Relaxed structures from a DFT study of a Si vacancy near the interface of SiO2 on Si(001) (model 3)

They can include metastable forms and reference structures, such as a clean host or a free molecule. Learned potentials proposed many of the starting structures, and made any amorphous part.

A periodic cell (H6O69Si132, charge +2), relaxed in HSE06:
207
Lattice="10.8886 0 0 0 10.8886 0 0.5359 0.1607 30.0152" pbc="T T T"
O 2.818 8.202 0.195
O 8.317 2.723 0.291
Si 4.415 4.134 0.641
Si 1.669 7.106 0.625
Si 3.936 9.328 0.638
Si 1.286 1.303 0.732
Si 7.25 1.578 0.8
Si 7.471 7.414 0.801
Si 9.157 9.148 0.783
Si 9.433 3.785 0.866
Si 2.838 5.43 1.884
Si 2.832 0.05 1.981
Si 8.327 5.54 1.994
Si 0.097 8.222 1.979
Si 5.585 8.234 1.955
Si 5.682 2.797 2.078
Si 0.046 2.615 2.22
Si 8.309 10.889 2.156
Si 4.224 1.413 3.333
Si 1.484 4.105 3.342
Si 4.255 6.78 3.286
Si 1.457 9.579 3.344
Si 6.994 4.188 3.427
Si 9.719 6.814 3.384
Si 6.83 9.596 3.419
Si 9.619 1.323 3.609
Si 2.879 8.197 4.614
Si 2.857 2.76 4.702
Si 8.252 8.166 4.672
Si 5.535 0.085 4.769
Si 0.146 5.456 4.751
Si 5.589 5.485 4.763
Si 0.178 10.848 4.842
Si 8.303 2.845 4.862
Si 1.548 6.809 6.033
Si 4.159 9.567 6.045
Si 1.492 1.416 6.101
Si 6.908 1.44 6.121
Si 4.212 4.117 6.082
Si 6.941 6.871 6.139
Si 9.532 9.525 6.096
Si 9.672 4.25 6.252
Si 0.308 8.39 7.209
Si 2.855 0.051 7.425
Si 5.512 8.222 7.412
Si 8.249 0.043 7.465
Si 10.991 2.735 7.469
Si 5.586 2.806 7.461
Si 2.875 5.482 7.453
Si 8.325 5.7 7.68
Si 4.243 1.389 8.767
Si 9.64 1.362 8.829
Si 1.526 4.057 8.759
Si 6.964 4.151 8.841
Si 4.229 6.826 8.819
Si 6.909 9.508 8.774
Si 1.504 9.571 8.816
Si 8.287 7.908 9.874
Si 2.873 2.684 10.18
Si 8.258 2.707 10.179
Si 5.551 5.427 10.185
Si 2.844 8.171 10.155
Si 5.549 10.902 10.152
Si 10.98 10.851 10.161
Si 0.286 5.224 10.325
Si 9.601 9.328 11.328
Si 1.499 1.31 11.495
Si 6.868 1.361 11.537
Si 4.224 4.047 11.535
Si 1.508 6.785 11.525
Si 6.967 6.766 11.475
Si 4.182 9.57 11.508
Si 9.612 4.045 11.558
Si 8.211 10.727 12.699
Si 11.074 2.67 12.846
Si 10.922 8.057 12.807
Si 5.592 8.198 12.767
Si 2.907 5.405 12.891
Si 8.293 5.439 12.92
Si 2.839 10.896 12.934
Si 5.55 2.736 12.978
Si 9.584 1.23 13.975
Si 1.415 9.404 14.096
Si 1.546 4.031 14.217
Si 4.298 6.862 14.172
Si 6.887 9.488 14.219
Si 6.946 4.126 14.325
Si 9.642 6.766 14.319
Si 4.184 1.378 14.365
Si 8.369 2.607 15.439
Si 10.867 10.717 15.354
Si 2.812 8.137 15.475
Si 11.079 5.361 15.565
Si 5.759 5.734 15.642
Si 8.23 8.156 15.627
Si 5.574 10.865 15.637
Si 3.031 2.942 15.749
O 1.026 0.856 16.072
Si 10.079 3.596 16.71
Si 3.993 9.596 16.85
Si 7.253 1.128 16.88
Si 4.204 4.602 16.855
Si 1.774 6.534 16.861
Si 9.377 9.727 16.874
Si 0.793 1.976 17.223
O 2.308 2.572 17.214
Si 6.894 7.11 17.261
O 2.993 5.58 17.382
O 8.329 10.885 17.381
H 3.07 10.552 17.518
H 9.589 3.982 18.042
O 6.75 2.011 18.145
O 5.011 3.998 18.12
O 1.052 7.199 18.147
O 9.979 8.967 18.182
Si 5.351 8.526 18.385
O 11.159 1.215 18.537
Si 6.305 3.39 18.866
O 7.543 4.446 18.888
O 9.551 6.423 18.917
Si 10.608 7.662 18.927
Si 7.985 5.999 19.141
O 5.945 9.82 19.209
O 4.752 7.504 19.517
Si 10.915 1.228 20.14
O 5.844 3.078 20.357
O 11.043 8.121 20.405
O 9.332 1.173 20.515
O 0.685 2.588 20.662
O 7.733 6.297 20.721
Si 5.643 10.387 20.711
O 0.7 10.756 20.715
O 4.657 0.77 20.757
O 3.264 2.953 21.011
Si 4.561 7.648 21.133
Si 4.717 2.318 21.229
O 7.044 10.863 21.324
O 1.594 4.944 21.43
Si 10.935 9.422 21.367
O 3.043 7.234 21.481
O 4.921 9.181 21.52
Si 8.594 0.226 21.618
Si 1.791 3.326 21.574
O 9.356 9.69 21.608
O 5.536 6.676 21.96
Si 7.023 6.096 22.177
Si 2.333 6.06 22.338
O 6.974 4.54 22.631
O 5.226 2.5 22.753
O 0.784 9.148 22.763
O 8.732 0.908 23.064
O 1.533 2.782 23.067
O 3.478 5.247 23.139
O 1.351 6.698 23.439
O 7.731 6.935 23.366
Si 6.205 3.479 23.594
H 1.965 3.197 23.817
Si 0.667 8.065 23.951
O 10.025 7.747 24.267
O 7.221 2.552 24.434
Si 8.095 1.197 24.508
O 5.333 4.32 24.669
Si 3.931 5.106 24.669
Si 8.591 7.216 24.709
O 7.185 10.811 24.964
O 2.753 4.214 25.347
O 4.086 6.555 25.35
O 1.357 8.642 25.275
O 9.33 1.447 25.522
O 8.742 5.828 25.549
O 7.948 8.363 25.665
O 5.437 8.835 25.766
Si 6.886 9.554 25.943
H 2.83 10.607 25.895
O 0.769 2.689 26.185
Si 4.542 7.656 26.441
Si 2.139 9.434 26.44
Si 10.16 2.24 26.643
Si 2.046 3.563 26.638
O 9.364 3.612 27.006
Si 8.977 5.191 27.012
O 3.231 8.381 27.059
O 3.134 2.62 27.373
O 5.31 4.155 27.456
O 6.938 10.174 27.455
O 1.636 4.759 27.637
O 5.393 6.839 27.57
O 1.087 9.941 27.574
O 10.188 6.012 27.747
O 5.4 1.457 27.792
O 10.349 1.19 27.878
O 7.614 5.377 27.859
Si 4.584 2.826 28.04
Si 6.031 5.457 28.117
Si 6.169 0.227 28.515
Si 0.587 5.512 28.59
Si 11.033 10.782 28.572
O 9.928 9.782 29.236
O 1.389 6.706 29.337
O 5.107 10.199 29.334
H 7.733 7.323 29.386
O 7.219 0.9 29.546
O 4.425 3.126 29.633
O 10.932 4.455 29.684
O 5.775 5.375 29.733
H 2.373 2.45 29.82
O 0.981 0.374 29.874

A periodic cell (H6O69Si132), relaxed in HSE06:
207
Lattice="10.8886 0 0 0 10.8886 0 0.5359 0.1607 30.0152" pbc="T T T"
O 2.833 8.167 0.228
O 8.324 2.697 0.32
Si 4.413 4.119 0.686
Si 1.67 7.083 0.68
Si 3.944 9.297 0.698
Si 1.296 1.287 0.796
Si 7.255 1.556 0.847
Si 9.167 9.136 0.844
Si 9.447 3.745 0.92
Si 7.486 7.391 0.857
Si 2.822 5.4 1.927
Si 2.824 0.011 2.037
Si 8.358 5.517 2.039
Si 0.104 8.203 2.039
Si 5.597 8.203 2.024
Si 5.686 2.778 2.112
Si 8.309 10.874 2.218
Si 10.916 2.556 2.293
Si 4.226 6.756 3.331
Si 4.231 1.382 3.363
Si 1.468 4.071 3.394
Si 1.445 9.561 3.423
Si 7.012 4.162 3.457
Si 9.731 6.79 3.456
Si 6.864 9.556 3.496
Si 9.623 1.261 3.718
Si 2.848 2.715 4.727
Si 2.843 8.153 4.685
Si 5.543 0.056 4.802
Si 0.163 5.442 4.832
Si 5.58 5.454 4.762
Si 8.3 8.146 4.789
Si 8.311 2.837 4.928
Si 0.129 10.74 4.978
Si 1.463 1.392 6.13
Si 4.253 4.046 6.072
Si 1.557 6.791 6.139
Si 6.892 6.841 6.148
Si 4.134 9.56 6.063
Si 6.951 1.369 6.155
Si 9.638 4.285 6.335
Si 9.679 9.29 6.343
Si 2.938 5.416 7.425
Si 5.489 8.222 7.413
Si 5.588 2.727 7.466
Si 11.002 2.764 7.499
Si 8.31 10.843 7.487
Si 2.812 10.902 7.452
Si 8.227 5.764 7.775
Si 0.2 7.831 7.779
Si 4.2 1.371 8.772
Si 9.65 1.357 8.83
Si 1.537 4.116 8.772
Si 6.914 4.118 8.825
Si 4.219 6.819 8.822
Si 1.5 9.496 8.811
Si 6.882 9.505 8.78
Si 0.214 5.756 9.815
Si 8.213 7.816 9.778
Si 2.846 2.711 10.148
Si 10.993 10.823 10.14
Si 5.567 10.94 10.137
Si 8.305 2.774 10.156
Si 5.53 5.412 10.183
Si 2.898 8.223 10.186
Si 9.572 9.283 11.244
Si 9.721 4.292 11.296
Si 1.482 1.335 11.462
Si 6.91 1.403 11.504
Si 4.205 4.041 11.524
Si 1.533 6.797 11.454
Si 6.928 6.785 11.459
Si 4.221 9.627 11.514
Si 8.236 10.733 12.643
Si 11.043 2.812 12.676
Si 10.941 8.072 12.737
Si 2.894 5.437 12.84
Si 8.331 5.464 12.815
Si 5.595 8.228 12.759
Si 5.562 2.749 12.944
Si 2.835 10.94 12.906
Si 9.612 1.312 13.856
Si 1.406 9.439 14.042
Si 4.282 6.887 14.133
Si 1.535 4.053 14.151
Si 6.981 4.157 14.244
Si 6.907 9.516 14.188
Si 4.191 1.401 14.34
Si 9.649 6.788 14.253
Si 10.859 10.782 15.266
Si 8.374 2.621 15.365
Si 2.796 8.167 15.434
Si 11.079 5.383 15.509
Si 5.77 5.748 15.577
Si 8.241 8.166 15.586
Si 5.58 10.882 15.608
Si 3.013 2.968 15.692
O 1.012 0.857 16.08
Si 10.068 3.622 16.648
Si 7.268 1.151 16.825
Si 4.21 4.618 16.785
Si 1.778 6.548 16.807
Si 3.993 9.61 16.818
Si 9.384 9.756 16.793
Si 0.781 2.014 17.187
O 2.295 2.61 17.174
Si 6.889 7.125 17.215
O 3.015 5.612 17.332
O 8.341 10.907 17.344
H 3.089 10.567 17.513
H 9.566 4.003 17.98
O 6.779 2.037 18.105
O 5.011 4.01 18.066
O 1.061 7.187 18.12
O 10.027 9.008 18.105
Si 5.35 8.531 18.348
O 11.162 1.291 18.539
Si 6.306 3.412 18.811
O 7.536 4.474 18.878
O 9.539 6.472 18.892
Si 10.616 7.694 18.861
Si 7.974 6.035 19.105
O 5.953 9.82 19.193
O 4.765 7.516 19.509
Si 10.907 1.264 20.129
O 5.832 3.093 20.305
O 11.049 8.154 20.349
O 9.325 1.204 20.52
O 4.652 0.781 20.725
O 0.669 2.609 20.704
O 7.742 6.311 20.706
Si 5.642 10.398 20.68
O 0.687 10.786 20.699
O 3.26 2.964 20.996
Si 4.578 7.663 21.118
Si 4.72 2.332 21.186
Si 10.924 9.437 21.321
O 7.033 10.889 21.311
O 1.601 4.957 21.449
O 3.065 7.24 21.486
O 4.923 9.201 21.509
Si 8.586 0.235 21.601
Si 1.798 3.338 21.585
O 9.341 9.695 21.56
O 5.557 6.704 21.965
Si 7.042 6.109 22.162
Si 2.347 6.076 22.346
O 6.976 4.552 22.62
O 5.234 2.511 22.711
O 0.757 9.156 22.727
O 8.731 0.871 23.069
O 1.57 2.792 23.084
O 3.479 5.256 23.157
O 1.359 6.726 23.438
O 7.765 6.925 23.366
Si 6.207 3.479 23.57
H 1.997 3.215 23.833
Si 0.67 8.097 23.938
O 10.038 7.768 24.292
O 7.221 2.542 24.401
Si 8.094 1.187 24.509
O 5.333 4.3 24.659
Si 3.936 5.096 24.685
Si 8.604 7.218 24.722
O 7.179 10.812 24.988
O 1.386 8.702 25.234
O 2.757 4.208 25.367
O 4.101 6.544 25.363
O 9.331 1.454 25.515
O 8.768 5.839 25.572
O 7.94 8.364 25.666
O 5.432 8.827 25.795
Si 6.88 9.553 25.972
H 2.852 10.62 25.967
O 0.771 2.682 26.203
Si 4.539 7.643 26.466
Si 2.137 9.439 26.459
Si 10.158 2.229 26.657
Si 2.048 3.556 26.665
O 9.358 3.604 27.006
Si 8.982 5.185 27.039
O 3.212 8.359 27.059
O 3.138 2.61 27.388
O 5.312 4.135 27.47
O 6.932 10.166 27.481
O 5.382 6.821 27.59
O 1.054 9.916 27.57
O 1.631 4.752 27.657
O 5.391 1.432 27.828
O 10.189 5.986 27.791
O 10.335 1.165 27.873
O 7.604 5.37 27.857
Si 4.585 2.81 28.073
Si 6.024 5.438 28.147
Si 6.167 0.208 28.566
Si 0.588 5.485 28.645
Si 11.035 10.774 28.599
O 9.944 9.787 29.29
O 1.387 6.683 29.378
H 7.746 7.306 29.438
O 5.114 10.169 29.378
O 7.228 0.887 29.572
O 4.428 3.121 29.654
O 10.943 4.403 29.713
O 1.035 0.4 29.839
O 5.772 5.354 29.753
H 2.393 2.476 29.934

A periodic cell (H6O69Si132, charge +1, net moment 1 μB), relaxed in HSE06:
207
Lattice="10.8886 0 0 0 10.8886 0 0.5359 0.1607 30.0152" pbc="T T T"
O 2.823 8.21 0.207
O 8.318 2.735 0.301
Si 1.67 7.117 0.648
Si 4.417 4.145 0.666
Si 3.94 9.335 0.664
Si 1.293 1.318 0.752
Si 7.253 1.589 0.819
Si 7.479 7.428 0.827
Si 9.164 9.162 0.811
Si 9.435 3.8 0.877
Si 2.838 5.442 1.905
Si 2.832 0.057 2
Si 8.337 5.553 2.012
Si 0.102 8.232 2.007
Si 5.591 8.242 1.986
Si 5.688 2.808 2.097
Si 8.313 0.019 2.179
Si 0.043 2.636 2.225
Si 4.228 1.418 3.348
Si 4.248 6.796 3.311
Si 1.482 4.115 3.363
Si 6.998 4.204 3.444
Si 9.723 6.822 3.416
Si 1.455 9.597 3.372
Si 6.847 9.6 3.449
Si 9.628 1.352 3.626
Si 2.858 8.191 4.648
Si 2.857 2.764 4.714
Si 8.28 8.189 4.722
Si 5.539 0.087 4.784
Si 0.159 5.472 4.788
Si 5.588 5.498 4.774
Si 8.307 2.869 4.889
Si 0.148 10.863 4.853
Si 1.488 1.414 6.104
Si 6.927 1.429 6.132
Si 4.226 4.11 6.087
Si 1.535 6.84 6.081
Si 9.63 9.493 6.144
Si 4.153 9.571 6.054
Si 6.942 6.875 6.151
Si 9.667 4.282 6.293
Si 2.882 5.476 7.442
Si 0.173 8.168 7.446
Si 5.506 8.223 7.416
Si 2.837 10.926 7.439
Si 10.989 2.736 7.476
Si 5.589 2.786 7.465
Si 8.277 10.899 7.453
Si 8.306 5.743 7.75
Si 9.643 1.346 8.829
Si 4.238 1.373 8.76
Si 1.539 4.052 8.753
Si 6.951 4.139 8.84
Si 4.226 6.819 8.823
Si 1.492 9.536 8.787
Si 6.921 9.495 8.769
Si 8.293 7.829 9.808
Si 10.99 10.824 10.147
Si 5.56 10.891 10.142
Si 2.875 2.671 10.175
Si 8.263 2.702 10.172
Si 5.543 5.415 10.188
Si 2.848 8.184 10.152
Si 0.302 5.243 10.302
Si 9.594 9.289 11.284
Si 1.495 1.297 11.484
Si 6.876 1.352 11.529
Si 4.219 4.036 11.533
Si 9.622 4.053 11.535
Si 1.524 6.787 11.521
Si 6.968 6.761 11.461
Si 4.194 9.566 11.505
Si 8.222 10.702 12.673
Si 11.073 2.669 12.826
Si 10.922 8.051 12.79
Si 5.599 8.188 12.759
Si 2.909 5.399 12.888
Si 8.295 5.434 12.903
Si 2.842 10.89 12.925
Si 5.553 2.726 12.969
Si 9.589 1.218 13.951
Si 1.414 9.399 14.082
Si 1.545 4.023 14.208
Si 4.301 6.858 14.165
Si 6.893 9.481 14.207
Si 6.951 4.119 14.31
Si 9.644 6.759 14.306
Si 4.185 1.372 14.359
Si 10.867 10.712 15.34
Si 8.371 2.592 15.417
Si 2.81 8.131 15.465
Si 11.079 5.355 15.556
Si 5.761 5.724 15.632
Si 8.233 8.149 15.618
Si 5.579 10.858 15.626
Si 3.03 2.936 15.74
O 1.022 0.841 16.081
Si 10.074 3.589 16.693
Si 4.205 4.595 16.844
Si 3.995 9.589 16.838
Si 7.258 1.122 16.866
Si 1.775 6.528 16.852
Si 9.378 9.721 16.86
Si 0.79 1.975 17.215
O 2.305 2.568 17.21
Si 6.893 7.105 17.251
O 2.996 5.576 17.378
O 8.332 10.879 17.378
H 3.081 10.545 17.518
H 9.578 3.969 18.025
O 6.758 2.01 18.134
O 5.008 3.992 18.118
O 1.055 7.189 18.145
O 9.985 8.966 18.174
Si 5.351 8.521 18.374
O 11.161 1.229 18.544
Si 6.308 3.387 18.854
O 7.542 4.446 18.891
O 9.551 6.421 18.918
Si 10.61 7.66 18.916
Si 7.982 6.002 19.132
O 5.945 9.814 19.208
O 4.749 7.504 19.516
Si 10.918 1.229 20.141
O 5.852 3.07 20.348
O 11.043 8.119 20.398
O 9.335 1.176 20.523
O 0.692 2.582 20.684
O 7.733 6.301 20.717
Si 5.644 10.383 20.706
O 0.7 10.753 20.712
O 4.659 0.767 20.759
O 3.273 2.957 21.011
Si 4.561 7.648 21.129
Si 4.726 2.318 21.224
O 7.045 10.86 21.322
O 1.596 4.94 21.445
Si 10.935 9.418 21.36
O 3.044 7.233 21.484
O 4.921 9.181 21.521
Si 8.594 0.224 21.62
Si 1.802 3.322 21.585
O 9.356 9.687 21.605
O 5.536 6.676 21.957
Si 7.025 6.101 22.173
Si 2.336 6.061 22.346
O 6.977 4.545 22.629
O 5.234 2.502 22.748
O 0.782 9.145 22.758
O 8.73 0.9 23.069
O 1.561 2.777 23.081
O 3.482 5.252 23.148
O 1.353 6.702 23.446
O 7.73 6.94 23.365
Si 6.21 3.483 23.593
H 1.983 3.203 23.83
Si 0.665 8.07 23.954
O 10.022 7.749 24.264
O 7.228 2.557 24.43
Si 8.1 1.201 24.515
O 5.337 4.321 24.669
Si 3.937 5.111 24.679
Si 8.587 7.222 24.711
O 7.186 10.82 24.977
O 1.352 8.652 25.276
O 2.757 4.222 25.355
O 4.095 6.561 25.354
O 9.338 1.458 25.522
O 8.738 5.835 25.55
O 7.947 8.373 25.665
O 5.438 8.842 25.78
H 2.831 10.605 25.898
Si 6.886 9.564 25.96
O 0.772 2.704 26.199
Si 2.134 9.438 26.448
Si 4.544 7.66 26.453
Si 10.163 2.249 26.654
Si 2.051 3.577 26.654
O 9.361 3.622 27.004
Si 8.981 5.203 27.019
O 3.226 8.381 27.059
O 3.141 2.635 27.382
O 5.321 4.159 27.465
O 6.939 10.184 27.468
O 1.643 4.779 27.644
O 5.393 6.842 27.578
O 1.082 9.951 27.575
O 10.199 6.026 27.733
O 5.396 1.46 27.806
O 10.348 1.195 27.88
O 7.619 5.393 27.864
Si 4.59 2.835 28.059
Si 6.036 5.463 28.135
Si 6.171 0.235 28.537
Si 0.589 5.53 28.6
Si 11.036 10.791 28.588
O 1.389 6.72 29.349
O 9.936 9.794 29.255
O 5.114 10.199 29.35
H 7.741 7.341 29.41
O 7.223 0.918 29.553
O 4.43 3.141 29.646
O 10.916 4.466 29.671
O 5.779 5.381 29.744
H 2.379 2.464 29.838
O 0.996 0.394 29.872

A periodic cell (H6O69Si132, charge -1, net moment 1 μB), relaxed in HSE06:
207
Lattice="10.8886 0 0 0 10.8886 0 0.5359 0.1607 30.0152" pbc="T T T"
O 2.839 8.131 0.222
O 8.332 2.655 0.319
Si 4.414 4.085 0.685
Si 1.679 7.047 0.686
Si 3.95 9.258 0.709
Si 1.301 1.238 0.798
Si 7.259 1.517 0.847
Si 9.166 9.074 0.825
Si 9.455 3.703 0.927
Si 7.485 7.335 0.855
Si 2.832 5.364 1.926
Si 8.362 5.47 2.044
Si 0.107 8.16 2.039
Si 5.601 8.158 2.029
Si 2.825 10.854 2.049
Si 5.683 2.736 2.105
Si 8.309 10.804 2.188
Si 10.927 2.51 2.291
Si 4.23 6.714 3.341
Si 4.236 1.341 3.37
Si 1.482 4.031 3.385
Si 1.451 9.511 3.437
Si 7.008 4.114 3.453
Si 9.737 6.748 3.458
Si 6.871 9.509 3.502
Si 9.632 1.166 3.676
Si 2.857 2.68 4.731
Si 2.848 8.105 4.707
Si 0.172 5.385 4.819
Si 5.597 5.428 4.772
Si 8.302 8.097 4.8
Si 5.545 10.896 4.809
Si 8.315 2.723 4.853
Si 0.128 10.683 4.992
Si 1.484 1.336 6.128
Si 4.257 4.022 6.073
Si 4.168 9.498 6.092
Si 6.947 1.333 6.154
Si 9.627 4.136 6.219
Si 1.536 6.758 6.154
Si 6.953 6.755 6.175
Si 9.665 9.244 6.372
Si 2.944 5.405 7.426
Si 5.564 8.179 7.441
Si 5.591 2.708 7.47
Si 11.019 2.724 7.468
Si 8.31 10.829 7.502
Si 2.826 10.858 7.463
Si 8.389 5.608 7.666
Si 0.162 7.777 7.821
Si 4.169 1.389 8.772
Si 9.656 1.36 8.83
Si 1.49 4.147 8.754
Si 6.949 4.121 8.767
Si 4.229 6.82 8.824
Si 1.477 9.481 8.814
Si 6.887 9.534 8.836
Si 11.017 5.827 9.726
Si 8.294 8.017 9.948
Si 5.545 0.094 10.143
Si 2.83 2.769 10.137
Si 8.299 2.788 10.143
Si 5.595 5.449 10.155
Si 2.896 8.233 10.184
Si 11.006 10.855 10.157
Si 9.699 4.339 11.267
Si 1.481 6.823 11.412
Si 9.563 9.435 11.372
Si 1.481 1.388 11.463
Si 6.895 1.447 11.511
Si 4.221 4.105 11.496
Si 6.941 6.862 11.469
Si 4.206 9.656 11.515
Si 11.026 2.87 12.664
Si 8.224 10.848 12.729
Si 2.875 5.49 12.807
Si 8.322 5.508 12.81
Si 10.943 8.122 12.751
Si 5.579 8.266 12.773
Si 2.825 0.091 12.906
Si 5.548 2.802 12.94
Si 9.602 1.416 13.912
Si 1.534 4.097 14.131
Si 4.249 6.939 14.131
Si 1.4 9.485 14.057
Si 6.97 4.208 14.246
Si 6.887 9.562 14.207
Si 4.185 1.442 14.337
Si 9.648 6.826 14.252
Si 10.847 10.835 15.271
Si 8.358 2.706 15.42
Si 11.085 5.423 15.502
Si 2.784 8.22 15.456
Si 5.747 5.794 15.563
Si 8.236 8.203 15.587
Si 5.566 10.928 15.626
Si 3.002 3.01 15.681
O 1.012 0.881 16.109
Si 10.075 3.684 16.68
Si 7.257 1.191 16.841
Si 4.199 4.658 16.774
Si 1.773 6.587 16.807
Si 3.989 9.651 16.844
Si 9.375 9.795 16.792
Si 0.778 2.057 17.193
O 2.29 2.657 17.173
Si 6.879 7.152 17.205
O 3.01 5.65 17.341
O 8.333 10.944 17.355
H 3.09 10.59 17.57
H 9.644 4.084 18.032
O 6.76 2.048 18.144
O 5.003 4.036 18.051
O 1.046 7.207 18.128
O 10.021 9.047 18.111
Si 5.356 8.552 18.349
O 11.164 1.337 18.554
Si 6.288 3.44 18.81
O 7.527 4.494 18.876
O 9.519 6.511 18.9
Si 10.602 7.727 18.857
Si 7.956 6.059 19.095
O 5.974 9.828 19.209
O 4.777 7.534 19.52
Si 10.889 1.29 20.134
O 5.795 3.148 20.308
O 11.042 8.178 20.348
O 9.305 1.217 20.521
O 4.655 0.803 20.708
O 0.63 2.634 20.736
O 7.726 6.317 20.706
Si 5.64 10.415 20.682
O 0.671 10.812 20.708
O 3.23 2.954 21.01
Si 4.584 7.684 21.124
Si 4.705 2.351 21.179
Si 10.914 9.457 21.32
O 7.019 10.907 21.34
O 1.599 4.974 21.443
O 3.071 7.253 21.489
O 4.91 9.226 21.515
Si 8.577 0.248 21.607
Si 1.776 3.355 21.598
O 9.33 9.708 21.563
O 5.56 6.734 21.988
Si 7.039 6.117 22.165
Si 2.348 6.088 22.341
O 6.964 4.559 22.627
O 5.224 2.516 22.706
O 0.748 9.172 22.726
O 8.735 0.88 23.077
O 1.545 2.829 23.103
O 3.473 5.259 23.154
O 1.356 6.738 23.428
O 7.787 6.917 23.365
Si 6.197 3.479 23.569
H 1.982 3.25 23.848
Si 0.675 8.11 23.935
O 10.048 7.781 24.308
O 7.206 2.533 24.401
Si 8.082 1.179 24.514
O 5.32 4.294 24.659
Si 3.922 5.087 24.685
Si 8.617 7.211 24.726
O 7.169 10.796 24.981
O 1.413 8.712 25.219
O 2.74 4.193 25.355
O 4.08 6.53 25.369
O 9.311 1.438 25.529
O 8.791 5.83 25.569
O 7.94 8.351 25.667
O 5.432 8.801 25.788
Si 6.875 9.536 25.97
H 2.876 10.616 25.983
O 0.765 2.653 26.2
Si 4.536 7.623 26.472
Si 2.149 9.436 26.462
Si 10.153 2.207 26.667
Si 2.04 3.533 26.659
O 9.362 3.588 27.006
Si 8.988 5.17 27.039
O 3.215 8.348 27.065
O 3.139 2.588 27.366
O 5.315 4.106 27.458
O 6.923 10.146 27.475
O 1.623 4.726 27.648
O 5.377 6.792 27.587
O 1.054 9.906 27.556
O 5.377 1.4 27.822
O 7.6 5.351 27.834
O 10.191 5.967 27.799
O 10.331 1.139 27.877
Si 4.582 2.784 28.066
Si 6.023 5.408 28.143
Si 6.16 0.183 28.57
Si 11.027 10.741 28.603
Si 0.589 5.455 28.653
O 9.942 9.733 29.265
O 1.397 6.649 29.376
H 7.732 7.254 29.437
O 5.117 10.139 29.383
O 7.229 0.872 29.553
O 4.414 3.101 29.639
O 10.943 4.365 29.707
O 5.78 5.314 29.745
O 1.02 0.354 29.847
H 2.405 2.401 29.911
